Relaxed structures from a DFT study of the reaction HfCl4 → HfCl3* + Cl* (dissociative adsorption) on bare α-Al2O3(0001)

They can include metastable forms and reference structures, such as a clean host or a free molecule. Learned potentials proposed many of the starting structures, and made any amorphous part.

A slab (56 Al and 84 O atoms), relaxed in r2SCAN+rVV10 with the first 35 atoms held:
140
Lattice="12.5758 0 0 -6.2879 10.891 0 0 0 22.5" pbc="T T F"
Al 0.001 0 6
Al 8.085 1.556 6
Al 3.594 3.112 6
Al -0.897 4.668 6
Al 7.187 6.224 6
Al 2.696 7.78 6
Al -1.796 9.335 6
O 11.002 0.59 6.137
O 1.299 1.069 6.137
O 3.871 1.453 6.137
O 6.511 2.146 6.137
O 9.383 2.625 6.137
O -0.621 3.009 6.137
O 2.019 3.702 6.137
O 4.892 4.181 6.137
O 7.464 4.565 6.137
O -2.472 5.258 6.137
O 0.401 5.737 6.137
O 2.972 6.121 6.137
O 5.612 6.814 6.137
O -4.091 7.293 6.137
O -1.519 7.677 6.137
O 1.121 8.369 6.137
O 3.994 8.848 6.137
O 6.565 9.233 6.137
O -3.37 9.925 6.137
O -0.498 10.404 6.137
O 2.074 10.789 6.137
Al 5.391 1.038 7.002
Al 0.899 2.594 7.002
Al 8.984 4.149 7.002
Al 4.492 5.705 7.002
Al 0.001 7.261 7.002
Al -4.491 8.817 7.002
Al 3.594 10.373 7.002
Al 2.696 0.519 7.284
Al 10.78 2.075 7.284
Al 6.289 3.631 7.283
Al 1.797 5.187 7.283
Al -2.694 6.742 7.284
Al 5.391 8.298 7.283
Al 0.899 9.854 7.283
O 4.277 0.062 8.281
O 6.792 0.561 8.281
O 9.594 0.934 8.281
O -0.214 1.618 8.281
O 2.301 2.117 8.281
O 5.102 2.49 8.281
O 7.87 3.174 8.281
O 10.385 3.673 8.281
O 0.611 4.045 8.281
O 3.379 4.73 8.281
O 5.894 5.229 8.281
O 8.696 5.601 8.281
O -1.112 6.286 8.281
O 1.402 6.784 8.281
O 4.204 7.157 8.281
O 6.972 7.841 8.281
O -3.089 8.34 8.281
O -0.287 8.713 8.281
O 2.481 9.397 8.281
O 4.995 9.896 8.281
O -4.779 10.269 8.281
Al 0.001 0 9.176
Al 8.085 1.557 9.176
Al 3.594 3.112 9.176
Al -0.897 4.668 9.176
Al 7.187 6.224 9.176
Al 2.696 7.779 9.176
Al -1.795 9.335 9.176
Al 5.391 1.038 9.583
Al 0.899 2.593 9.583
Al 8.984 4.15 9.583
Al 4.493 5.705 9.583
Al 0.001 7.261 9.583
Al -4.49 8.817 9.583
Al 3.594 10.373 9.583
O 8.373 0.104 10.478
O 11.175 0.477 10.478
O 1.115 0.976 10.478
O 3.882 1.66 10.478
O 6.684 2.033 10.478
O 9.199 2.532 10.478
O -0.609 3.216 10.478
O 2.193 3.589 10.478
O 4.708 4.088 10.478
O 7.475 4.772 10.478
O -2.299 5.144 10.478
O 0.216 5.643 10.478
O 2.984 6.328 10.477
O 5.786 6.701 10.478
O 8.301 7.199 10.478
O -1.507 7.883 10.478
O 1.294 8.256 10.478
O 3.809 8.755 10.478
O 6.577 9.439 10.478
O -3.197 9.812 10.478
O -0.682 10.311 10.478
Al 2.696 0.519 11.475
Al 10.78 2.075 11.475
Al 6.289 3.631 11.475
Al 1.797 5.187 11.475
Al -2.694 6.742 11.475
Al 5.391 8.298 11.475
Al 0.899 9.854 11.475
Al 0.001 0 11.757
Al 8.085 1.557 11.757
Al 3.594 3.112 11.757
Al -0.897 4.668 11.757
Al 7.187 6.224 11.757
Al 2.696 7.78 11.757
Al -1.796 9.336 11.757
O 6.965 0.448 12.622
O 9.605 1.14 12.622
O -0.399 1.525 12.622
O 2.474 2.004 12.622
O 5.114 2.696 12.622
O 7.686 3.081 12.622
O -2.017 3.56 12.622
O 0.622 4.252 12.622
O 3.194 4.636 12.622
O 6.067 5.116 12.622
O 8.707 5.808 12.622
O -1.297 6.192 12.622
O 1.576 6.671 12.622
O 4.216 7.364 12.622
O 6.788 7.748 12.622
O -2.915 8.227 12.622
O -0.276 8.92 12.622
O 2.296 9.304 12.622
O 5.169 9.783 12.622
O -4.767 10.476 12.622
O -2.195 10.86 12.622
Al 5.391 1.038 12.762
Al 0.899 2.594 12.762
Al 8.984 4.149 12.762
Al 4.492 5.705 12.762
Al 0.001 7.261 12.76
Al -4.49 8.817 12.761
Al 3.594 10.373 12.76

A slab (56 Al, 4 Cl, 1 Hf and 84 O atoms), relaxed in r2SCAN+rVV10 with the first 35 atoms held:
145
Lattice="12.5758 0 0 -6.2879 10.891 0 0 0 22.5" pbc="T T F"
Al 0.001 0 6
Al 8.085 1.556 6
Al 3.594 3.112 6
Al -0.897 4.668 6
Al 7.187 6.224 6
Al 2.696 7.78 6
Al -1.796 9.335 6
O 11.002 0.59 6.137
O 1.299 1.069 6.137
O 3.871 1.453 6.137
O 6.511 2.146 6.137
O 9.383 2.625 6.137
O -0.621 3.009 6.137
O 2.019 3.702 6.137
O 4.892 4.181 6.137
O 7.464 4.565 6.137
O -2.472 5.258 6.137
O 0.401 5.737 6.137
O 2.972 6.121 6.137
O 5.612 6.814 6.137
O -4.091 7.293 6.137
O -1.519 7.677 6.137
O 1.121 8.369 6.137
O 3.994 8.848 6.137
O 6.565 9.233 6.137
O -3.37 9.925 6.137
O -0.498 10.404 6.137
O 2.074 10.789 6.137
Al 5.391 1.038 7.002
Al 0.899 2.594 7.002
Al 8.984 4.149 7.002
Al 4.492 5.705 7.002
Al 0.001 7.261 7.002
Al -4.491 8.817 7.002
Al 3.594 10.373 7.002
Al 2.698 0.519 7.282
Al 10.78 2.075 7.284
Al 6.288 3.632 7.283
Al 1.799 5.187 7.283
Al -2.695 6.744 7.282
Al 5.39 8.297 7.283
Al 0.899 9.852 7.282
O 4.28 0.06 8.281
O 6.795 0.553 8.28
O 9.596 0.932 8.288
O -0.214 1.62 8.288
O 2.298 2.111 8.282
O 5.106 2.488 8.276
O 7.875 3.171 8.286
O 10.383 3.672 8.288
O 0.606 4.042 8.286
O 3.381 4.729 8.27
O 5.893 5.231 8.271
O 8.702 5.602 8.282
O -1.121 6.287 8.28
O 1.399 6.783 8.276
O 4.202 7.155 8.271
O 6.972 7.845 8.276
O -3.089 8.344 8.281
O -0.29 8.711 8.281
O 2.476 9.403 8.282
O 4.995 9.902 8.286
O -4.773 10.275 8.28
Al 0.011 0 9.166
Al 8.08 1.548 9.167
Al 3.596 3.113 9.166
Al -0.902 4.677 9.167
Al 7.185 6.225 9.167
Al 2.695 7.777 9.166
Al -1.795 9.335 9.178
Al 5.391 1.035 9.584
Al 0.912 2.6 9.603
Al 8.972 4.157 9.603
Al 4.493 5.705 9.579
Al -0.002 7.262 9.584
Al -4.487 8.819 9.584
Al 3.593 10.359 9.603
O 2.215 3.598 10.444
O 7.456 4.787 10.444
O 3.805 8.731 10.444
O 8.4 0.125 10.512
O 11.183 0.504 10.483
O 1.083 0.988 10.512
O 3.884 1.657 10.465
O 6.697 2.024 10.461
O 9.218 2.512 10.484
O -0.636 3.209 10.484
O 4.717 4.087 10.467
O -2.294 5.111 10.512
O 0.202 5.636 10.461
O 2.979 6.32 10.466
O 5.781 6.709 10.466
O 8.302 7.203 10.465
O -1.513 7.877 10.484
O 1.291 8.256 10.465
O 6.578 9.455 10.461
O -3.2 9.82 10.484
O -0.674 10.309 10.483
Al 10.78 2.075 11.324
Al 2.694 0.531 11.481
Al 6.306 3.637 11.452
Al 1.794 5.169 11.453
Al -2.703 6.735 11.481
Al 5.377 8.31 11.453
Al 0.91 9.85 11.481
Al 3.604 3.112 11.737
Al 7.183 6.232 11.737
Al 2.691 7.771 11.737
Al 12.569 0.005 11.755
Al 8.094 1.561 11.755
Al -0.898 4.658 11.755
Al -1.796 9.336 11.762
O 7.72 3.102 12.541
O 0.624 4.211 12.541
O 5.133 9.802 12.541
O 6.988 0.459 12.64
O 2.485 2.004 12.588
O 5.131 2.695 12.602
O 3.196 4.63 12.616
O 6.072 5.12 12.616
O 8.701 5.817 12.588
O -1.299 6.168 12.639
O 1.566 6.657 12.602
O 4.209 7.366 12.616
O 6.78 7.763 12.602
O -2.922 8.232 12.625
O -0.276 8.912 12.624
O 2.291 9.294 12.588
O -4.787 10.49 12.64
O -2.188 10.864 12.625
Al 5.402 1.039 12.78
O 9.664 1.146 12.777
O -0.433 1.573 12.777
O 10.533 3.506 12.778
Al 4.492 5.705 12.77
Al -0.004 7.251 12.777
Al -4.497 8.826 12.779
Al 0.998 2.637 13.084
Al 8.897 4.214 13.084
Al 3.582 10.266 13.084
Hf 10.78 2.075 14.432
Cl 0.58 2.754 15.217
Cl 9.004 3.793 15.218
Cl 3.892 10.57 15.217
Cl 10.779 2.077 16.881

A slab (56 Al, 4 Cl, 1 Hf and 84 O atoms), relaxed in r2SCAN+rVV10 with the first 35 atoms held:
145
Lattice="12.5758 0 0 -6.2879 10.891 0 0 0 22.5" pbc="T T F"
Al 0.001 0 6
Al 8.085 1.556 6
Al 3.594 3.112 6
Al -0.897 4.668 6
Al 7.187 6.224 6
Al 2.696 7.78 6
Al -1.796 9.335 6
O 11.002 0.59 6.137
O 1.299 1.069 6.137
O 3.871 1.453 6.137
O 6.511 2.146 6.137
O 9.383 2.625 6.137
O -0.621 3.009 6.137
O 2.019 3.702 6.137
O 4.892 4.181 6.137
O 7.464 4.565 6.137
O -2.472 5.258 6.137
O 0.401 5.737 6.137
O 2.972 6.121 6.137
O 5.612 6.814 6.137
O -4.091 7.293 6.137
O -1.519 7.677 6.137
O 1.121 8.369 6.137
O 3.994 8.848 6.137
O 6.565 9.233 6.137
O -3.37 9.925 6.137
O -0.498 10.404 6.137
O 2.074 10.788 6.137
Al 5.39 1.038 7.002
Al 0.899 2.594 7.002
Al 8.984 4.149 7.002
Al 4.492 5.705 7.002
Al 0.001 7.261 7.002
Al -4.49 8.817 7.002
Al 3.594 10.373 7.002
Al 2.698 0.52 7.283
Al 10.78 2.074 7.28
Al 6.288 3.631 7.286
Al 1.799 5.186 7.284
Al -2.695 6.745 7.282
Al 5.389 8.297 7.28
Al 0.899 9.853 7.285
O 4.279 0.065 8.286
O 6.79 0.558 8.287
O 9.592 0.931 8.282
O -0.211 1.621 8.279
O 2.302 2.115 8.287
O 5.105 2.489 8.289
O 7.872 3.171 8.287
O 10.381 3.67 8.284
O 0.611 4.046 8.282
O 3.381 4.727 8.277
O 5.891 5.228 8.273
O 8.7 5.601 8.28
O -1.118 6.289 8.281
O 1.398 6.783 8.284
O 4.201 7.15 8.272
O 6.973 7.843 8.269
O -3.085 8.347 8.281
O -0.287 8.713 8.285
O 2.473 9.399 8.282
O 4.993 9.894 8.275
O -4.77 10.275 8.273
Al 8.08 1.546 9.169
Al 3.596 3.116 9.183
Al -0.901 4.677 9.158
Al 7.184 6.226 9.16
Al 2.697 7.773 9.173
Al -1.791 9.341 9.182
Al -6.279 10.886 9.15
Al 5.389 1.041 9.599
Al 0.92 2.599 9.6
Al 8.967 4.158 9.602
Al 4.485 5.699 9.582
Al 0.003 7.264 9.589
Al -4.481 8.824 9.577
Al 3.583 10.351 9.599
O 11.188 0.495 10.434
O 3.795 8.722 10.437
O 6.585 9.451 10.437
O 8.389 0.12 10.506
O 1.089 0.987 10.502
O 3.875 1.664 10.49
O 6.698 2.04 10.488
O 9.207 2.503 10.471
O -0.63 3.219 10.457
O 2.208 3.596 10.464
O 4.712 4.09 10.488
O 7.455 4.784 10.453
O -2.295 5.117 10.497
O 0.205 5.633 10.472
O 2.975 6.314 10.48
O 5.779 6.705 10.459
O 8.301 7.205 10.451
O -1.509 7.881 10.484
O 1.292 8.259 10.486
O -3.198 9.826 10.488
O -0.675 10.313 10.49
Al 10.793 2.062 11.255
Al 5.377 8.303 11.421
Al 2.683 0.539 11.498
Al 6.309 3.641 11.481
Al 1.786 5.161 11.477
Al -2.705 6.746 11.465
Al 0.921 9.858 11.502
Al 12.566 0.005 11.728
Al -0.904 4.653 11.738
Al 7.175 6.239 11.724
Al 8.09 1.568 11.763
Al 3.585 3.108 11.768
Al 2.687 7.772 11.751
Al -1.793 9.35 11.766
O 5.134 9.78 12.467
O 6.982 0.462 12.636
O 2.442 2.016 12.634
O 5.127 2.699 12.627
O 7.762 3.12 12.61
O 0.595 4.194 12.583
O 3.187 4.631 12.638
O 6.075 5.126 12.623
O 8.69 5.854 12.574
O -1.312 6.158 12.627
O 1.555 6.655 12.614
O 4.211 7.365 12.616
O 6.776 7.767 12.586
O -2.921 8.242 12.619
O -0.275 8.914 12.632
O 2.313 9.296 12.639
O -4.799 10.492 12.635
O -2.193 10.876 12.638
O 9.661 1.065 12.71
O -0.473 1.567 12.695
O 10.475 3.463 12.67
Al 5.403 1.043 12.819
Al 4.49 5.704 12.761
Al -0.019 7.247 12.773
Al -4.501 8.828 12.765
Al 0.922 2.604 13.127
Al 8.917 4.286 13.127
Al 3.644 10.218 13.149
Hf 10.549 2.087 14.279
Cl 9.754 4.404 15.214
Cl 4.631 10.573 15.166
Cl 0.251 2.626 15.319
Cl 8.511 1.594 15.47

A slab (56 Al, 4 Cl, 1 Hf and 84 O atoms), relaxed in r2SCAN+rVV10 with the first 35 atoms held:
145
Lattice="12.5758 0 0 -6.2879 10.891 0 0 0 22.5" pbc="T T F"
Al 0.001 0 6
Al 8.085 1.556 6
Al 3.594 3.112 6
Al -0.897 4.668 6
Al 7.187 6.224 6
Al 2.696 7.78 6
Al -1.796 9.335 6
O 11.002 0.59 6.137
O 1.299 1.069 6.137
O 3.871 1.453 6.137
O 6.511 2.146 6.137
O 9.383 2.625 6.137
O -0.621 3.009 6.137
O 2.019 3.702 6.137
O 4.892 4.181 6.137
O 7.464 4.565 6.137
O -2.472 5.258 6.137
O 0.401 5.737 6.137
O 2.972 6.121 6.137
O 5.612 6.814 6.137
O -4.091 7.293 6.137
O -1.519 7.677 6.137
O 1.121 8.369 6.137
O 3.994 8.848 6.137
O 6.565 9.233 6.137
O -3.37 9.925 6.137
O -0.498 10.404 6.137
O 2.074 10.789 6.137
Al 5.391 1.038 7.002
Al 0.899 2.594 7.002
Al 8.984 4.149 7.002
Al 4.492 5.705 7.002
Al 0.001 7.261 7.002
Al -4.491 8.817 7.002
Al 3.594 10.373 7.002
Al 2.698 0.519 7.283
Al 10.782 2.076 7.277
Al 6.287 3.633 7.279
Al 1.801 5.188 7.285
Al -2.694 6.745 7.282
Al 5.386 8.297 7.285
Al 0.898 9.848 7.282
O 4.275 0.055 8.287
O 6.788 0.547 8.272
O 9.597 0.931 8.279
O -0.21 1.619 8.283
O 2.304 2.113 8.289
O 5.103 2.48 8.277
O 7.867 3.174 8.277
O 10.384 3.674 8.284
O 0.618 4.048 8.278
O 3.383 4.729 8.274
O 5.893 5.23 8.265
O 8.697 5.604 8.28
O -1.118 6.293 8.276
O 1.394 6.788 8.275
O 4.205 7.158 8.277
O 6.971 7.851 8.278
O -3.092 8.343 8.284
O -0.292 8.713 8.286
O 2.478 9.397 8.287
O 4.995 9.899 8.286
O -4.773 10.274 8.285
Al 8.076 1.543 9.135
Al 7.175 6.226 9.14
Al 0.012 0 9.165
Al 3.606 3.119 9.177
Al -0.893 4.689 9.153
Al 2.691 7.767 9.183
Al -1.799 9.324 9.189
Al 5.372 1.016 9.577
Al 0.941 2.607 9.597
Al 8.972 4.179 9.611
Al 4.482 5.715 9.612
Al 0.002 7.267 9.596
Al -4.492 8.822 9.592
Al 3.586 10.339 9.602
O 6.688 2.011 10.438
O 9.186 2.511 10.437
O -0.605 3.231 10.428
O 7.441 4.784 10.448
O 2.961 6.334 10.448
O 8.389 0.115 10.492
O 11.183 0.499 10.463
O 1.085 0.995 10.517
O 3.883 1.659 10.489
O 2.231 3.603 10.463
O 4.735 4.081 10.451
O -2.288 5.135 10.487
O 0.215 5.644 10.474
O 5.798 6.704 10.466
O 8.309 7.198 10.464
O -1.515 7.876 10.496
O 1.293 8.258 10.486
O 3.811 8.732 10.468
O 6.568 9.457 10.48
O -3.209 9.819 10.499
O -0.679 10.308 10.492
Al 10.782 2.114 11.158
Al 6.28 3.597 11.356
Al 2.687 0.548 11.501
Al 1.845 5.181 11.49
Al -2.712 6.7 11.528
Al 5.356 8.296 11.493
Al 0.926 9.831 11.492
Al 8.081 1.553 11.71
Al -0.888 4.683 11.732
Al 7.169 6.297 11.673
Al 12.557 0.002 11.758
Al 3.602 3.151 11.772
Al 2.736 7.736 11.775
Al -1.797 9.328 11.768
O 6.993 0.451 12.625
O 2.475 2.033 12.645
O 5.144 2.702 12.588
O 7.686 3.052 12.551
O 10.55 3.503 12.586
O 0.632 4.211 12.563
O 3.284 4.687 12.599
O 8.645 5.816 12.63
O 1.575 6.656 12.627
O 4.257 7.288 12.603
O 6.785 7.785 12.602
O -2.925 8.225 12.639
O -0.273 8.913 12.634
O 2.317 9.279 12.63
O 5.124 9.813 12.595
O -2.195 10.864 12.634
Al 5.403 1.036 12.742
O 9.639 1.106 12.673
O -0.427 1.572 12.741
O -1.298 6.166 12.65
O -4.794 10.508 12.653
O 6.206 5.104 12.754
Al 0.003 7.25 12.767
Al -4.491 8.845 12.78
Al 0.97 2.64 13.133
Al 3.583 10.263 13.168
Al 4.534 5.701 13.287
Al 7.865 4.509 13.388
Hf 10.602 2.277 14.015
Cl 10.103 0.046 15.317
Cl 0.151 2.775 15.311
Cl 8.897 3.799 15.288
Cl 4.718 5.618 15.418

A slab (56 Al, 4 Cl, 1 Hf and 84 O atoms), relaxed in r2SCAN+rVV10 with the first 35 atoms held:
145
Lattice="12.5758 0 0 -6.2879 10.891 0 0 0 22.5" pbc="T T F"
Al 0.001 0 6
Al 8.085 1.556 6
Al 3.594 3.112 6
Al -0.897 4.668 6
Al 7.187 6.224 6
Al 2.696 7.78 6
Al -1.796 9.335 6
O 11.002 0.59 6.137
O 1.299 1.069 6.137
O 3.871 1.453 6.137
O 6.511 2.146 6.137
O 9.383 2.625 6.137
O -0.621 3.009 6.137
O 2.019 3.702 6.137
O 4.892 4.181 6.137
O 7.464 4.565 6.137
O -2.472 5.258 6.137
O 0.401 5.737 6.137
O 2.972 6.121 6.137
O 5.612 6.814 6.137
O -4.091 7.293 6.137
O -1.519 7.677 6.137
O 1.121 8.369 6.137
O 3.994 8.848 6.137
O 6.565 9.233 6.137
O -3.37 9.925 6.137
O -0.498 10.404 6.137
O 2.074 10.788 6.137
Al 5.39 1.038 7.002
Al 0.899 2.594 7.002
Al 8.984 4.149 7.002
Al 4.492 5.705 7.002
Al 0.001 7.261 7.002
Al -4.49 8.817 7.002
Al 3.594 10.373 7.002
Al 2.703 0.52 7.279
Al 10.783 2.085 7.286
Al 6.288 3.638 7.288
Al 1.793 5.181 7.283
Al -2.695 6.739 7.293
Al 5.398 8.288 7.284
Al 0.886 9.853 7.273
O 4.277 0.067 8.267
O 6.813 0.557 8.285
O 9.58 0.928 8.286
O -0.236 1.587 8.305
O 2.288 2.114 8.28
O 5.104 2.492 8.282
O 7.871 3.185 8.28
O 10.381 3.663 8.293
O 0.604 4.032 8.271
O 3.378 4.739 8.279
O 5.886 5.242 8.278
O 8.698 5.603 8.285
O -1.113 6.285 8.277
O 1.393 6.771 8.265
O 4.201 7.186 8.294
O 6.97 7.846 8.284
O -3.093 8.339 8.276
O -0.284 8.712 8.272
O 2.49 9.39 8.279
O 4.996 9.914 8.306
O -4.759 10.265 8.268
Al 8.068 1.6 9.161
Al 3.586 3.124 9.181
Al -0.895 4.67 9.194
Al 7.19 6.223 9.196
Al 2.659 7.74 9.152
Al -1.804 9.332 9.162
Al -6.215 10.86 9.17
Al 3.579 10.374 9.467
Al 5.366 1.062 9.601
Al 0.901 2.597 9.591
Al 8.992 4.175 9.647
Al 4.509 5.707 9.605
Al -0.034 7.236 9.614
Al -4.475 8.794 9.609
O 1.321 8.257 10.423
O -0.695 10.312 10.409
O 1.062 0.961 10.486
O 3.846 1.673 10.452
O 6.713 2.011 10.464
O 9.205 2.474 10.486
O -0.605 3.214 10.458
O 2.186 3.6 10.472
O 4.71 4.084 10.478
O 7.452 4.775 10.458
O -2.263 5.166 10.474
O 0.216 5.621 10.461
O 2.986 6.358 10.457
O 5.789 6.718 10.487
O 8.311 7.193 10.491
O -1.523 7.905 10.468
O 6.572 9.458 10.464
O -3.199 9.823 10.472
O 8.421 0.033 10.555
O 3.795 8.874 10.592
O 10.98 0.455 10.651
Al 0.813 9.804 11.276
Al 10.816 2.198 11.445
Al 2.713 0.518 11.483
Al 6.306 3.63 11.517
Al 1.756 5.185 11.488
Al -2.671 6.733 11.54
Al 5.449 8.267 11.543
Al 8.062 1.617 11.763
Al 3.591 3.11 11.753
Al -0.936 4.725 11.823
Al 7.248 6.178 11.79
Al 2.682 7.714 11.76
Al -1.795 9.342 11.752
Al -6.261 10.874 11.824
Al 3.676 10.353 11.981
O -0.218 8.946 12.54
O 6.875 0.452 12.585
O -0.444 1.533 12.617
O 2.442 2.007 12.617
O 5.105 2.673 12.607
O 7.717 3.108 12.609
O 10.488 3.559 12.584
O 0.597 4.242 12.633
O 3.184 4.642 12.613
O 6.067 5.114 12.636
O 8.758 5.745 12.603
O 1.528 6.677 12.581
O 4.209 7.338 12.62
O 6.833 7.723 12.648
O 2.322 9.31 12.639
O 5.174 9.758 12.605
O -4.742 10.461 12.649
O -2.171 10.883 12.587
O -1.225 6.273 12.667
O -2.891 8.246 12.654
Al 0.867 2.591 12.837
Al 4.495 5.685 12.838
O 9.311 0.848 12.894
Al -4.466 8.804 12.874
Al 5.307 1.073 13.161
Al 0.046 7.335 13.172
Al 8.976 4.145 13.294
Hf 1.696 10.498 14.14
Cl 0.757 8.22 15.176
Cl 5.942 0.734 15.279
Cl 8.966 4.077 15.416
Cl 3.121 10.793 15.947
